Relaxed structures from a DFT study of a Si dangling bond (backed by two Si and one O) near the interface of Hf0.5Zr0.5O2/SiO2 on Si(001)

They can include metastable forms and reference structures, such as a clean host or a free molecule. Learned potentials proposed many of the starting structures, and made any amorphous part.

A periodic cell (H3Hf17O130Si122Zr16, charge -1), relaxed in HSE06:
288
Lattice="10.8885 0 0 0 10.8885 0 1.0861 -0.355 38.0228" pbc="T T T"
Si 4.187 9.475 0.042
O 2.844 2.73 0.164
O 8.329 8.094 0.223
Si 4.025 3.844 0.315
Si 9.461 9.254 0.295
Si 2.021 7.072 0.386
Si 1.622 1.683 0.45
Si 7.164 6.999 0.535
Si 7.509 1.797 0.606
Si 9.171 3.573 0.648
Si 2.905 10.862 1.55
Si 0.251 8.145 1.566
Si 8.472 0.006 1.737
Si 5.663 2.767 1.68
Si 3.034 5.474 1.731
Si 5.548 8.278 1.66
Si 8.289 5.394 1.815
Si 0.111 2.746 1.857
Si 4.243 1.348 2.963
Si 9.78 6.794 3.006
Si 7.001 9.542 3.025
Si 1.556 9.554 2.981
Si 1.562 4.156 3.068
Si 4.372 6.832 3.103
Si 9.783 1.288 3.2
Si 6.919 4.1 3.172
Si 5.624 0.02 4.369
Si 2.93 2.733 4.367
Si 8.346 2.7 4.442
Si 0.214 5.486 4.439
Si 2.916 8.188 4.366
Si 8.392 8.169 4.362
Si 5.633 5.474 4.53
Si 0.262 10.825 4.487
Si 1.603 1.371 5.78
Si 6.972 1.353 5.775
Si 4.246 4.08 5.797
Si 9.732 4.089 5.773
Si 1.572 6.849 5.771
Si 7.055 6.834 5.799
Si 4.282 9.539 5.753
Si 9.729 9.497 5.789
Si 8.356 -0.005 7.108
Si 0.213 2.725 7.127
Si 5.633 2.727 7.131
Si 2.906 5.473 7.128
Si 5.658 8.191 7.131
Si 2.95 0.017 7.151
Si 8.39 5.449 7.158
Si 0.204 8.158 7.154
Si 4.311 1.378 8.52
Si 9.712 1.36 8.47
Si 1.558 4.116 8.487
Si 6.996 4.08 8.491
Si 4.29 6.81 8.486
Si 9.744 6.807 8.532
Si 1.568 9.528 8.491
Si 7.023 9.546 8.501
Si 11.054 -0.022 9.821
Si 8.345 2.707 9.847
Si 2.951 2.785 9.832
Si 5.69 0.024 9.867
Si 5.645 5.445 9.853
Si 11.096 5.443 9.882
Si 2.949 8.182 9.852
Si 8.365 8.177 9.872
Si 1.557 1.38 11.068
Si 9.681 4.085 11.194
Si 1.584 6.823 11.215
Si 6.984 6.815 11.216
Si 4.351 9.536 11.199
Si 7.025 1.36 11.284
Si 4.314 4.107 11.267
Si 9.704 9.538 11.261
Si 2.963 0.088 12.399
Si 11.058 2.655 12.431
Si 2.966 5.519 12.603
Si 8.335 5.463 12.57
Si 5.679 8.18 12.629
Si 11.107 8.176 12.575
Si 8.329 -0.038 12.692
Si 5.674 2.732 12.653
Si 1.529 4.043 13.706
Si 1.666 9.609 13.746
Si 4.276 1.316 13.926
Si 9.78 1.326 13.93
Si 9.727 6.818 13.928
Si 7.01 4.125 14.027
Si 4.255 6.92 14.053
Si 7.004 9.479 14.149
Si 2.622 2.522 15.065
Si 10.929 5.181 15.06
Si 0.56 0.191 15.162
Si 8.72 2.971 15.19
Si 3.282 8.781 15.216
Si 5.096 10.402 15.225
Si 5.856 5.771 15.319
Si 8.242 7.85 15.465
O 1.565 1.399 15.602
O 9.836 4.087 15.671
O 7.062 6.771 15.775
H 0.82 5.802 16.153
O 3.044 3.327 16.416
O 8.173 2.209 16.534
H 5.369 -0.061 16.628
O 11.213 10.268 16.574
O 5.131 5.41 16.737
O 2.505 8.677 16.695
O 8.914 8.105 16.958
Si 1.299 9.384 17.539
O 6.48 3.563 17.935
Si 7.868 2.737 18.028
Si 2.586 3.396 17.961
O 10.044 5.944 18.015
O 1.071 4.008 18.095
Si 5.316 4.66 18.143
Si 9.797 7.534 18.202
O 11.235 8.271 18.226
O 9.228 3.504 18.509
O 2.651 1.921 18.594
O 3.827 4.216 18.638
Si 10.505 4.522 18.655
O 1.973 10.278 18.711
O 7.477 1.531 19.006
O 5.929 5.585 19.326
Si 2.061 0.775 19.547
O 9.033 7.78 19.643
O 11.444 1.263 19.93
O 6.648 10.117 20.017
O 10.72 4.756 20.233
Si 7.526 0.58 20.296
O 9.115 0.271 20.498
Si 6.376 5.228 20.842
O 2.93 0.619 20.895
Si 10.383 1.042 21.1
O 7.823 4.586 21.124
Si 9.211 8.021 21.241
Hf 6 8.831 21.344
O 5.286 4.196 21.491
O 6.364 6.702 21.535
O 10.387 8.971 21.622
O 7.066 1.246 21.684
O 3.263 5.793 21.729
O 10.035 2.432 21.929
Zr 9.728 4.494 21.851
O 4.154 8.268 21.94
O 9.334 6.618 22.099
O 7.868 8.6 22.054
O 2.862 3.181 22.22
O 1.564 7.719 22.211
Si 3.897 4.401 22.255
O 11.029 0.301 22.391
Si 3.03 7.219 22.435
O 5.432 10.285 22.635
Hf 3.141 1.073 22.808
O 11.288 4.811 23.197
Zr 0.699 9.254 23.174
O 2.594 9.999 23.322
Zr 7.593 6.666 23.376
Hf 6.587 0.884 23.582
O 4.888 1.95 23.62
O 1.594 1.847 23.767
O 3.848 4.627 23.908
O 6.474 5.049 23.879
Hf 10.441 1.576 23.999
O 8.861 4.903 23.983
O 8.415 2.006 24.051
O 3.355 7.237 24.104
O 5.886 7.64 24.107
Hf 1.852 3.853 24.236
Zr 4.446 9.232 24.189
O 11.476 7.856 24.73
O 10.637 -0.227 24.808
Zr 10.432 6.048 24.797
O 8.729 7.47 24.844
O 6.247 10.189 24.954
O 3.719 0.343 25.138
Zr 7.511 3.646 25.084
Hf 5.048 5.952 25.052
O 11.01 3.088 25.321
O 1.393 5.505 25.508
O 6.577 1.716 25.577
Zr 4.542 2.214 25.786
O 2.712 3.031 25.956
O 5.589 4.046 25.987
Hf 2.157 7.339 26.083
O 3.71 8.791 26.095
O 6.711 6.29 26.387
O 3.766 6.065 26.576
O 8.632 9.771 26.599
O 9.797 6.018 26.671
Zr 6.835 -0.235 26.831
O 1.474 0.795 26.932
Hf 8.312 7.597 26.858
O 1.279 9.139 26.948
Hf 10.542 10.46 26.86
O 7.993 3.769 26.978
Zr 3.031 10.486 26.994
O 9.949 1.486 27.134
Hf 0.938 2.733 27.233
O 4.72 0.906 27.409
O 6.531 8.822 27.641
Zr 6.507 4.942 27.965
O 1.911 6.896 28.12
O 9.969 7.933 28.118
O 7.282 1.162 28.244
O 10.397 3.941 28.272
O 2.257 3.781 28.398
Hf 8.884 2.526 28.474
O 4.924 3.677 28.519
Zr 3.364 5.489 28.575
O 8.031 6.191 28.613
Hf 9.964 5.879 28.842
O 5.215 6.419 28.922
O 10.625 10.345 28.943
O 2.781 9.724 28.971
Zr 11.716 8.527 29.073
Zr 5.617 1.903 29.287
O 0.924 1.883 29.438
O 7.308 3.484 29.49
Hf 5.781 8.349 29.483
O 5.419 10.485 29.717
O 3.745 1.518 29.967
O 11.084 6.943 30.199
O 9.267 1.887 30.348
Hf 2.363 2.977 30.294
O 2.911 5.104 30.451
O 7.385 8.217 30.472
Hf 3.627 10.379 30.615
Zr 10.895 0.5 30.674
O 9.561 4.677 30.831
O 4.435 8.499 30.991
O 0.896 9.37 30.98
O 5.851 2.524 31.337
Zr 7.93 3.266 31.508
O 1.974 0.865 31.684
O 1.065 3.7 31.736
Si 7.73 8.422 32.036
O 3.512 3.389 32.148
Si 10.592 4.514 32.055
O 7.086 4.957 32.182
O 9.193 7.865 32.276
Hf 11.18 7.878 32.257
O 9.893 0.133 32.376
O 2.42 7.226 32.352
O 7.492 9.971 32.398
Si 4.836 2.611 32.614
Zr 2.531 5.197 32.575
O 7.818 1.719 32.707
O 11.248 5.828 32.706
O 3.219 9.853 32.78
O 6.533 7.614 32.867
Si 8.422 0.264 33.028
O 4.27 1.123 32.961
Si 2.757 0.488 33.085
O 4.757 5.979 33.058
Hf 4.075 7.973 33.079
O 9.789 3.61 33.167
Si 6.403 5.966 33.212
O 5.431 3.321 33.948
O 11.185 8.728 34.035
O 1.932 0.795 34.397
O 2.45 5.234 34.515
O 8.268 0.084 34.64
O 7.207 5.849 34.616
Si 10.002 3.446 34.838
O 3.416 7.634 34.908
O 11.525 2.886 35.174
O 8.804 2.509 35.325
O 9.269 7.465 35.339
O 3.495 2.533 35.416
O 9.643 4.915 35.384
Si 5.119 2.797 35.486
Si 10.754 8.15 35.476
O 6.22 1.588 35.601
Si 1.968 1.948 35.557
Si 8.497 6.066 35.6
Si 2.451 6.478 35.559
Si 7.824 1.252 35.668
O 11.83 6.995 35.812
O 5.438 3.797 36.726
O 10.808 9.221 36.714
O 1.887 1.254 37.008
O 2.864 5.899 37.009
O 7.879 6 37.087
O 8.185 0.822 37.161
H 10.711 3.618 37.322
O 4.076 7.921 37.966

A periodic cell (H7Hf34O260Si244Zr32, charge +1), relaxed in HSE06:
577
Lattice="10.8885 10.8885 0 -10.8885 10.8885 0 1.0861 -0.355 38.0228" pbc="T T T"
O 3.033 8.265 0.097
O -2.561 8.108 0.223
O -8.03 13.605 0.17
O 2.858 13.611 0.166
O -2.576 19.011 0.228
Si -1.43 9.27 0.262
Si -6.848 14.72 0.291
Si 4.035 14.745 0.291
Si -1.415 20.153 0.269
Si 1.6 1.715 0.423
Si 1.977 7.006 0.403
Si -6.774 9.389 0.434
Si 1.554 12.679 0.399
Si 2.014 17.941 0.372
Si -3.68 6.968 0.502
Si -3.643 17.828 0.483
Si -1.706 3.566 0.625
Si -3.381 12.678 0.579
Si 7.507 12.678 0.58
Si -1.714 14.461 0.618
Si 3.953 9.263 0.936
Si 0.228 8.137 1.551
Si -8.053 10.937 1.632
Si 0.254 19.035 1.551
Si 3.025 5.427 1.732
Si -2.404 10.9 1.721
Si 8.495 10.905 1.72
Si 2.771 11.058 1.696
Si -5.212 13.658 1.67
Si 5.681 13.679 1.664
Si 3.034 16.354 1.723
Si -2.573 5.38 1.807
Si 5.731 8.125 1.847
Si -5.247 8.19 1.753
Si -2.56 16.266 1.825
Si 0.105 2.749 1.86
Si 0.092 13.673 1.878
Si -1.103 6.783 3.015
Si -9.354 9.53 3.008
Si 1.525 9.495 3.023
Si -6.612 12.258 2.991
Si 4.302 12.301 3.025
Si -1.085 17.687 3.008
Si 1.557 4.137 3.089
Si -6.539 6.801 3.135
Si -3.85 9.567 3.056
Si 7.075 9.591 3.096
Si 1.573 15.056 3.08
Si -1.098 1.289 3.206
Si -3.957 4.109 3.172
Si 4.324 6.755 3.169
Si -1.098 12.172 3.194
Si -3.957 14.983 3.166
Si -2.534 2.706 4.446
Si -7.97 8.189 4.394
Si -2.48 8.163 4.38
Si 2.923 8.177 4.42
Si -5.252 10.911 4.394
Si 5.64 10.917 4.415
Si -7.953 13.616 4.393
Si -2.528 13.59 4.447
Si 2.933 13.646 4.407
Si -2.458 19.047 4.4
Si -5.239 5.47 4.546
Si 0.217 5.48 4.452
Si -10.624 10.832 4.505
Si 0.266 10.844 4.513
Si 0.222 16.379 4.455
Si -5.225 16.331 4.566
Si -1.153 4.087 5.786
Si 4.253 4.068 5.822
Si -3.825 6.835 5.816
Si 1.566 6.831 5.801
Si -6.597 9.54 5.771
Si -1.143 9.489 5.803
Si 4.295 9.542 5.783
Si -3.9 12.247 5.788
Si -9.277 12.253 5.801
Si 1.619 12.263 5.805
Si 6.994 12.258 5.802
Si -1.148 14.978 5.782
Si 4.264 14.981 5.825
Si -3.821 17.721 5.821
Si 1.578 17.735 5.793
Si -1.135 20.387 5.818
Si 0.219 2.725 7.142
Si -5.221 8.191 7.148
Si -2.515 10.886 7.121
Si 8.372 10.884 7.13
Si 0.219 13.617 7.145
Si -2.49 5.448 7.175
Si 2.918 5.466 7.152
Si 0.213 8.156 7.18
Si 5.67 8.186 7.155
Si -7.929 10.902 7.172
Si 2.958 10.906 7.178
Si -5.24 13.611 7.154
Si 5.644 13.62 7.157
Si -2.486 16.332 7.178
Si 2.916 16.366 7.152
Si 0.219 19.044 7.183
Si -1.165 1.362 8.489
Si -3.881 4.084 8.512
Si 1.565 4.111 8.502
Si -6.586 6.813 8.504
Si -1.14 6.804 8.549
Si 4.301 6.807 8.504
Si -9.307 9.529 8.513
Si -3.852 9.545 8.509
Si 1.577 9.527 8.511
Si 7.035 9.546 8.515
Si -1.165 12.249 8.485
Si -6.568 12.264 8.536
Si 4.322 12.268 8.539
Si -3.882 14.968 8.509
Si 1.568 15.004 8.501
Si -1.136 17.693 8.549
Si 2.96 2.783 9.848
Si 0.175 10.868 9.839
Si 11.065 10.868 9.84
Si 2.958 13.673 9.85
Si -5.234 5.447 9.873
Si 0.216 5.441 9.897
Si 5.656 5.444 9.873
Si -7.927 8.182 9.872
Si -2.516 8.177 9.889
Si 2.959 8.18 9.87
Si 8.374 8.175 9.89
Si -5.184 10.911 9.879
Si 5.701 10.912 9.882
Si -2.533 13.595 9.866
Si 8.355 13.597 9.867
Si 0.217 16.329 9.898
Si 1.568 1.379 11.083
Si 1.567 12.268 11.083
Si -1.197 4.085 11.207
Si -3.895 6.817 11.23
Si 1.591 6.821 11.227
Si 6.994 6.816 11.23
Si -6.523 9.535 11.209
Si 4.362 9.534 11.209
Si -1.197 14.973 11.207
Si 1.593 17.71 11.228
Si 4.322 4.105 11.281
Si -1.177 9.539 11.274
Si 9.713 9.539 11.274
Si -3.855 12.247 11.298
Si 7.034 12.248 11.298
Si 4.322 14.995 11.282
Si 0.18 2.654 12.442
Si -7.913 10.975 12.41
Si 2.974 10.974 12.41
Si 0.179 13.542 12.443
Si -2.545 5.464 12.584
Si 2.972 5.519 12.615
Si -5.199 8.182 12.644
Si 0.226 8.174 12.586
Si 5.688 8.181 12.643
Si -2.545 16.352 12.584
Si 2.972 16.407 12.616
Si 0.227 19.062 12.586
Si -2.551 10.85 12.707
Si 8.337 10.85 12.707
Si -5.205 13.62 12.668
Si 5.683 13.62 12.668
Si 1.537 4.045 13.713
Si -9.214 9.606 13.749
Si 1.536 14.934 13.713
Si 1.673 9.606 13.75
Si -1.153 6.819 13.936
Si -6.604 12.205 13.936
Si -1.098 12.212 13.936
Si 4.283 12.205 13.936
Si 9.791 12.212 13.935
Si -1.153 17.707 13.937
Si -3.872 15.014 14.035
Si 7.016 15.015 14.035
Si -6.63 6.926 14.059
Si 4.258 6.926 14.058
Si -3.877 9.481 14.16
Si 7.01 9.48 14.159
Si 2.627 2.524 15.074
Si 0.05 5.182 15.071
Si 2.627 13.412 15.074
Si 0.05 16.07 15.071
Si 0.568 0.187 15.168
Si -2.16 2.969 15.196
Si -7.603 8.782 15.226
Si 3.285 8.782 15.226
Si -5.784 10.406 15.237
Si 5.104 10.405 15.236
Si 0.568 11.075 15.17
Si -2.16 13.857 15.197
Si -5.03 5.772 15.327
Si 5.857 5.771 15.327
Si -2.639 7.849 15.476
Si 8.248 7.849 15.475
O 1.568 1.399 15.599
O 1.568 12.287 15.6
O -1.043 4.086 15.665
O -1.043 14.974 15.666
O -3.818 6.768 15.77
O 7.069 6.768 15.769
H 0.837 5.807 16.156
H 0.837 16.693 16.156
O 3.048 3.334 16.415
O 3.048 14.222 16.414
O -2.713 13.092 16.528
O 8.175 13.093 16.527
O 0.33 10.256 16.57
H -5.503 10.835 16.636
H 5.386 10.834 16.636
O 0.33 21.145 16.568
O 5.124 5.415 16.734
O 2.505 8.666 16.693
O 5.125 16.304 16.734
O 2.505 19.555 16.693
O -1.969 8.109 16.958
O -1.971 18.998 16.958
Si 1.301 9.376 17.546
Si 1.301 20.265 17.544
O -4.411 14.453 17.908
O 6.478 14.452 17.908
Si 2.584 3.398 17.963
O -0.844 5.94 17.996
Si -3.025 13.626 18.024
Si 7.863 13.626 18.024
Si 2.584 14.286 17.963
O -0.844 16.829 17.995
O 1.069 4.007 18.082
Si 5.315 4.659 18.14
O 1.068 14.895 18.083
Si 5.315 15.547 18.141
Si -1.09 7.528 18.205
O 0.349 8.264 18.226
Si -1.091 18.417 18.205
O 0.348 19.153 18.224
O -1.664 3.505 18.497
O -1.665 14.394 18.497
O 3.826 4.218 18.636
Si -0.386 4.521 18.649
O -8.237 12.806 18.579
O 2.652 12.807 18.579
O 3.826 15.107 18.636
Si -0.386 15.41 18.648
O -8.909 10.277 18.702
O 1.98 10.276 18.702
O -3.423 12.421 18.996
O 7.467 12.42 18.995
O -4.953 5.581 19.317
O 5.935 5.582 19.316
Si -8.827 11.664 19.538
Si 2.062 11.664 19.538
O -1.86 7.77 19.638
O -1.859 18.659 19.638
O 0.555 1.262 19.913
O 0.555 12.15 19.913
O -4.242 10.114 20.001
O 6.647 10.114 20
O -0.171 4.761 20.222
O -0.171 15.65 20.222
Si -3.366 11.465 20.284
Si 7.523 11.465 20.283
O -1.775 11.16 20.476
O 9.114 11.16 20.477
Si -4.516 5.225 20.836
Si -4.516 16.113 20.836
O -7.957 11.508 20.883
O 2.931 11.508 20.884
Si -0.508 1.042 21.083
O -3.068 4.586 21.117
Si -0.508 11.93 21.083
O -3.068 15.474 21.117
Si -1.682 8.019 21.236
Si -1.682 18.908 21.236
Hf -4.892 8.83 21.329
Hf 5.996 8.83 21.328
O -4.532 6.699 21.528
O 6.356 6.699 21.527
O -5.607 15.079 21.479
O 5.282 15.08 21.479
O -0.506 8.973 21.607
O -0.506 19.861 21.609
O 3.261 5.79 21.718
O -3.822 12.13 21.673
O 7.066 12.13 21.671
O 3.261 16.679 21.719
Zr -1.165 4.494 21.841
Zr -1.166 15.382 21.84
O -0.857 2.431 21.913
O -6.737 8.266 21.941
O 4.152 8.266 21.942
O -0.857 13.32 21.912
O -3.027 8.598 22.044
O 7.861 8.598 22.043
O -1.556 6.618 22.097
O -1.556 17.506 22.096
O 2.855 3.18 22.208
Si 3.893 4.398 22.242
O 1.56 7.718 22.198
O 2.855 14.069 22.208
Si 3.894 15.286 22.243
O 1.56 18.607 22.199
O 0.141 0.303 22.374
Si 3.025 7.215 22.425
O 0.14 11.191 22.373
Si 3.025 18.104 22.426
O -5.459 10.283 22.622
O 5.43 10.283 22.619
Hf -7.754 11.962 22.796
Hf 3.134 11.961 22.797
O 0.395 4.814 23.186
Zr 0.696 9.253 23.157
O 0.395 15.703 23.185
Zr 0.696 20.142 23.158
O -8.298 10 23.312
O 2.59 9.999 23.311
Zr -3.304 6.663 23.365
Zr -3.304 17.551 23.364
Hf -4.306 11.77 23.567
Hf 6.582 11.771 23.565
O -6.007 12.836 23.608
O 4.883 12.837 23.606
O 1.589 1.849 23.759
O 1.588 12.737 23.758
O 3.845 4.621 23.898
O -4.421 5.045 23.873
O 3.845 15.509 23.899
O -4.422 15.933 23.872
Hf -0.453 1.577 23.978
O -2.033 4.901 23.973
Hf -0.453 12.465 23.977
O -2.48 12.896 24.039
O 8.409 12.896 24.039
O -2.034 15.79 23.972
O 3.346 7.229 24.095
O -5.009 7.635 24.102
O 5.879 7.634 24.101
O 3.346 18.119 24.096
Hf 1.847 3.854 24.22
Zr -6.447 9.226 24.171
Zr 4.442 9.225 24.169
Hf 1.847 14.743 24.219
O 0.582 7.856 24.717
O 0.581 18.745 24.718
Zr -0.462 6.049 24.78
O -2.166 7.469 24.833
O -0.258 10.664 24.792
O 10.632 10.665 24.794
Zr -0.462 16.938 24.778
O -2.166 18.358 24.831
O -4.65 10.187 24.942
O 6.238 10.188 24.939
Hf 5.039 5.95 25.041
Hf 5.039 16.838 25.041
O -7.179 11.235 25.13
O 3.709 11.236 25.126
Zr -3.38 14.533 25.071
Zr 7.509 14.533 25.072
O 0.113 3.09 25.307
O 0.112 13.979 25.305
O 1.385 5.504 25.498
O 1.385 16.393 25.497
O -4.318 12.603 25.566
O 6.571 12.602 25.565
Zr -6.354 13.107 25.767
Zr 4.535 13.109 25.765
O 2.704 3.035 25.948
O 2.703 13.923 25.946
O -5.304 14.935 25.985
O 5.585 14.935 25.985
Hf 2.148 7.341 26.066
O -7.187 8.791 26.081
O 3.701 8.792 26.079
Hf 2.148 18.229 26.066
O -4.186 6.292 26.381
O 6.703 6.292 26.379
O 3.759 6.064 26.571
O -2.262 9.771 26.584
O 8.626 9.773 26.583
O 3.758 16.952 26.57
O -1.1 6.018 26.659
O -1.101 16.907 26.657
Hf -2.584 7.598 26.839
Hf 8.305 7.599 26.836
Hf -0.353 10.463 26.837
Hf 10.536 10.463 26.839
Zr -4.057 10.655 26.811
Zr 6.832 10.657 26.808
O 1.465 0.8 26.93
O 1.269 9.141 26.933
O 1.464 11.688 26.925
O 1.27 20.03 26.935
O -2.903 3.767 26.972
Zr -7.863 10.491 26.971
Zr 3.025 10.492 26.966
O -2.903 14.656 26.971
O -0.947 1.489 27.123
O -0.948 12.377 27.121
Hf 0.928 2.738 27.208
Hf 0.928 13.627 27.206
O -6.18 11.805 27.401
O 4.708 11.806 27.398
O -4.36 8.822 27.628
O 6.528 8.822 27.622
Zr -4.391 4.944 27.949
Zr -4.392 15.832 27.948
O 1.892 6.891 28.109
O -0.926 7.933 28.105
O 1.892 17.779 28.109
O -0.925 18.823 28.102
O -3.617 12.049 28.233
O 7.272 12.05 28.231
O -0.5 3.939 28.267
O -0.5 14.828 28.263
O 2.244 3.78 28.394
O 2.245 14.668 28.391
Hf -2.015 13.414 28.454
Hf 8.874 13.413 28.456
O -5.979 14.571 28.516
O 4.911 14.57 28.516
Zr 3.353 5.49 28.557
O -2.863 6.187 28.607
Zr 3.353 16.379 28.557
O -2.864 17.078 28.604
Hf -0.931 5.881 28.816
Hf -0.932 16.77 28.814
O -5.686 6.42 28.915
O 5.203 6.421 28.914
O 2.768 9.718 28.949
O -0.275 10.346 28.93
O 10.614 10.346 28.933
Zr 0.819 8.53 29.049
O -8.119 9.716 28.954
Zr 0.819 19.419 29.05
Zr -5.285 12.792 29.26
Zr 5.605 12.793 29.258
O 0.91 1.881 29.447
O 0.911 12.77 29.442
Hf -5.109 8.347 29.461
Hf 5.782 8.347 29.453
O -3.596 14.366 29.479
O 7.294 14.366 29.481
O -5.485 10.474 29.7
O 5.404 10.475 29.694
O -7.15 12.403 29.968
O 3.739 12.404 29.965
O 0.176 6.949 30.197
O 0.175 17.839 30.196
Hf 2.356 2.972 30.28
O -1.641 12.771 30.342
O 9.246 12.769 30.344
Hf 2.356 13.861 30.277
O 2.899 5.107 30.449
O 2.898 15.994 30.447
O -3.507 8.223 30.463
O 7.384 8.23 30.458
Hf -7.275 10.372 30.589
Hf 3.613 10.375 30.581
Zr -0.007 11.387 30.653
Zr 10.881 11.387 30.657
O -1.339 4.662 30.838
O -1.34 15.556 30.824
O -6.46 8.49 30.98
O 4.428 8.491 30.971
O 0.894 9.371 30.966
O 0.894 20.26 30.968
O -5.041 13.403 31.332
O 5.847 13.402 31.33
Zr -2.97 14.144 31.479
Zr 7.919 14.146 31.481
O 1.971 0.863 31.684
O 1.063 3.697 31.739
O 1.972 11.753 31.677
O 1.06 14.586 31.733
Si -3.168 8.431 32.024
Si 7.72 8.435 32.019
Si -0.304 15.399 32.039
O 3.508 3.39 32.148
Si -0.302 4.506 32.052
O 3.506 14.278 32.146
O -3.802 4.953 32.179
Hf 0.277 7.871 32.215
O -3.8 15.844 32.175
Hf 0.277 18.762 32.216
O 2.408 7.225 32.339
O -1.708 7.877 32.288
O 2.407 18.113 32.341
O -1.711 18.765 32.288
O -3.413 9.978 32.398
O 7.472 9.98 32.398
O -1 11.019 32.373
O 9.885 11.019 32.377
Zr 2.519 5.195 32.544
Zr 2.517 16.084 32.544
Si -6.057 13.499 32.601
Si 4.832 13.5 32.598
O 0.35 5.824 32.704
O -3.072 12.619 32.726
O 7.815 12.621 32.731
O 0.346 16.714 32.699
O 6.521 7.621 32.849
O -7.659 9.854 32.776
O 3.23 9.856 32.769
O -4.364 7.619 32.858
O 4.752 5.977 33.043
Hf -6.817 7.969 33.033
Hf 4.076 7.972 33.015
Si -2.472 11.157 33.013
Si 8.413 11.159 33.016
O -6.622 12.024 32.992
O 4.267 12.025 32.992
Si -8.129 11.375 33.073
Si 2.76 11.376 33.065
O 4.754 16.865 33.053
O -1.091 3.602 33.18
Si -4.49 5.97 33.192
Si 6.395 5.971 33.183
O -1.101 14.496 33.163
O -5.458 14.215 33.941
O 5.431 14.216 33.938
O 0.317 8.713 34.02
O 0.309 19.607 34.019
O 1.937 0.789 34.396
O 1.934 11.683 34.386
O 2.458 5.257 34.508
O 2.444 16.128 34.505
O -3.678 5.859 34.605
O -2.622 10.972 34.637
O 8.256 10.97 34.639
O -3.689 16.755 34.601
Si -0.883 3.443 34.831
Si -0.892 14.339 34.813
O 3.446 7.677 34.899
O 3.426 18.541 34.901
O 0.639 2.888 35.19
O 0.632 13.788 35.168
O 3.494 2.54 35.439
O -1.241 4.909 35.399
O -1.6 7.461 35.354
O -2.074 13.405 35.355
O 3.491 13.433 35.434
O 8.818 13.396 35.365
O -1.247 15.806 35.382
O -1.614 18.361 35.352
Si 1.969 1.947 35.535
Si 2.48 6.516 35.514
Si -0.113 8.148 35.453
Si 1.962 12.853 35.51
Si -5.772 13.689 35.463
Si 5.116 13.695 35.46
Si 2.461 17.381 35.524
Si -0.119 19.038 35.45
Si -2.385 6.064 35.572
Si -3.064 12.148 35.647
O -4.674 12.478 35.612
O 6.209 12.478 35.615
Si -2.389 16.958 35.556
Si 7.82 12.147 35.651
O 0.977 7.022 35.85
O 0.954 17.896 35.837
O -0.078 9.235 36.697
O -5.447 14.687 36.718
O 5.436 14.692 36.714
O -0.081 20.117 36.7
O 1.885 1.249 36.998
O 2.941 5.955 36.976
O 1.863 12.164 36.982
O 2.89 16.807 36.987
O -3.013 6.005 37.071
O -3.013 16.89 37.062
H -5.041 9.61 37.249
O -2.728 11.693 37.153
O 8.138 11.682 37.16
H -0.139 3.635 37.319
H -0.136 14.538 37.319
O -6.774 7.906 37.987
